Relaxed surfaces of NaNbO3 (R3c)

Miller indices refer to the conventional cell with roughly a = 5.5 Å, c = 13.7 Å. A slab's termination, or an adsorbate's site, needn't be the most stable one. Unless it was free, the lattice is the bulk crystal's, which may come from another functional.

A (01-12) slab (6 Na, 6 Nb and 18 O atoms), relaxed in PBEsol with the first 10 atoms held:
30
Lattice="5.489 0 0 0 5.563 0 0 0 25.0343" pbc="T T F"
O 1.208 1.72 11.317
O 1.537 4.502 11.317
Nb 0 0.313 11.694
Nb 2.744 3.095 11.694
O 3.923 1.367 11.827
O 4.311 4.148 11.827
O 0.359 0.175 13.547
O 2.386 2.956 13.547
Na 2.744 0.451 13.717
Na 0 3.233 13.717
O 4.09 1.433 7.257
O 4.143 4.215 7.257
O 1.38 1.434 7.683
O 1.365 4.215 7.683
Nb 5.423 0.178 7.752
Nb 2.811 2.959 7.752
O 5.124 0.095 9.54
O 3.11 2.876 9.54
Na 2.686 0.369 9.789
Na 0.058 3.151 9.789
O 4.318 1.853 15.293
O 3.915 4.635 15.293
Nb 5.449 0.228 15.754
O 1.57 1.458 15.801
Nb 2.784 3.009 15.754
O 1.174 4.239 15.801
Na 2.793 0.07 17.434
Na 5.44 2.852 17.434
O 5.137 0.358 17.527
O 3.097 3.139 17.527

A (11-20) slab (8 Na, 8 Nb and 24 O atoms), relaxed in PBEsol with the first 16 atoms held:
40
Lattice="5.563 0 0 0.1472 7.8137 0 0 0 26.1863" pbc="T T F"
O 5.664 5.875 11.362
Nb 0.166 0.115 11.721
Na 3.086 2.139 11.721
Nb 0.24 4.022 11.721
Na 3.159 6.046 11.721
O 5.591 1.968 12.079
O 4.074 4.155 12.899
O 1.72 7.552 12.929
O 1.293 4.155 13.287
O 4.502 7.552 13.258
O 2.809 1.968 14.107
Nb 2.948 0.115 14.465
Na 0.304 2.139 14.465
Nb 3.021 4.022 14.465
Na 0.378 6.046 14.465
O 2.883 5.875 14.824
O 4.54 3.997 7.789
O 4.629 7.763 8.002
O 2.625 1.982 8.556
Na 0.222 2.013 8.7
Nb 3.175 3.899 8.917
Na 0.295 5.929 8.882
O 2.704 5.885 8.917
Nb 3.035 0.074 9.016
O 1.092 0.215 10.09
O 1.412 3.716 10.3
O 4.197 3.661 10.396
O 3.873 0.213 10.645
O 1.092 0.213 15.542
O 1.416 3.661 15.79
O 4.193 3.716 15.887
O 3.873 0.215 16.096
Nb 0.253 0.074 17.17
Nb 0.393 3.899 17.269
Na 3.077 5.929 17.304
O 5.486 5.885 17.269
Na 3.004 2.013 17.486
O 5.407 1.982 17.63
O 1.847 7.763 18.184
O 1.758 3.997 18.397

A (01-15) slab (10 Na, 10 Nb and 30 O atoms), relaxed in PBEsol with the first 18 atoms held:
50
Lattice="5.489 0 0 2.7445 9.1473 0 0 0 26.5577" pbc="T T F"
Na 2.744 4.392 11.104
Nb 2.744 1.014 11.591
O 3.952 2.447 11.852
O 2.386 6.73 12.02
O 1.178 1.909 12.162
Na 5.489 6.907 12.292
Nb 5.489 3.529 12.779
O 4.281 4.962 13.04
O 3.103 0.097 13.208
O 1.566 4.424 13.35
Na 5.489 0.274 13.48
Nb 2.744 6.044 13.967
O 3.952 7.477 14.228
O 5.13 2.612 14.396
O 6.667 6.939 14.538
Na 2.744 2.789 14.668
Nb 5.489 8.559 15.155
O 1.537 0.845 15.416
O 2.644 1.623 6.821
Na 2.565 6.245 7.605
O 1.416 4.288 7.926
Nb 2.659 2.841 8.077
O 4.381 3.598 8.276
O 3.139 8.154 8.54
Na 5.358 8.761 8.612
Nb 5.463 5.048 9.245
O 6.479 6.606 9.298
O 2.323 1.871 9.636
O 3.833 5.863 9.684
Na 5.477 1.793 9.994
Nb 2.732 7.717 10.284
O 6.926 9.108 10.581
O 5.915 4.157 10.769
O 4.251 8.612 10.984
Na 5.458 5.005 15.528
O 3.089 5.195 15.59
O 4.303 0.26 15.719
Nb 5.519 1.819 16.484
O 1.198 3.348 16.661
Na 2.728 7.613 16.779
O 5.083 7.578 16.815
O 3.943 2.837 16.913
Nb 2.698 4.073 17.759
O 0.338 0.835 17.928
O 7.139 5.849 18.035
O 4.196 5.248 18.436
Nb 5.468 6.592 18.407
O 2.354 3.152 19.197
Na 2.055 0.868 19.426
O 5.413 7.777 19.713

A (02-21) slab (10 Na, 10 Nb and 30 O atoms), relaxed in PBEsol with the first 18 atoms held:
50
Lattice="5.489 0 0 -2.7445 9.2805 0 0 0 26.2873" pbc="T T F"
Nb 0 8.668 11.245
O 1.537 7.263 11.482
O -0.359 2.565 11.813
Na 2.744 2.888 11.852
O -1.178 7.157 12.094
Nb 2.744 6.145 12.416
O 1.208 4.74 12.653
O 3.103 0.042 12.984
Na 0 0.364 13.023
O 3.923 4.634 13.265
Nb 0 3.622 13.587
O 1.537 2.217 13.824
O 2.386 6.799 14.155
Na 0 7.122 14.194
O 4.311 2.111 14.436
Nb 2.744 1.099 14.758
O -1.537 8.974 14.995
O 0.359 4.276 15.326
O 0.04 7.859 6.711
O -1.482 5.272 7.728
Nb -0.123 6.588 7.914
Na 2.727 0.62 7.981
O 1.519 5.769 8.325
O 0.513 0.893 8.498
O 3.896 2.816 9.031
Nb 2.781 4.351 8.997
O -0.474 7.524 9.483
Na 2.729 8.026 9.516
O 1.232 3.35 9.579
Nb -0.056 1.843 9.922
O 3.963 0.428 10.247
O 3.227 5.094 10.581
Na 0.035 5.315 10.85
O 1.242 0.492 10.946
Na 2.701 4.741 15.291
O 1.171 9.005 15.668
Nb 2.746 7.908 16.052
O -1.29 6.392 16.199
Na -0.028 1.96 16.413
O 2.276 1.944 16.493
O 1.542 6.418 16.732
Nb -0.015 5.468 17.275
O 4.339 3.763 17.612
O -2.405 8.548 17.703
Nb 2.728 2.916 18.068
O 1.459 4.232 18.332
Na -0.206 8.799 18.352
O -0.406 6.392 18.765
Na 2.728 6.416 18.826
O 2.871 1.667 19.309
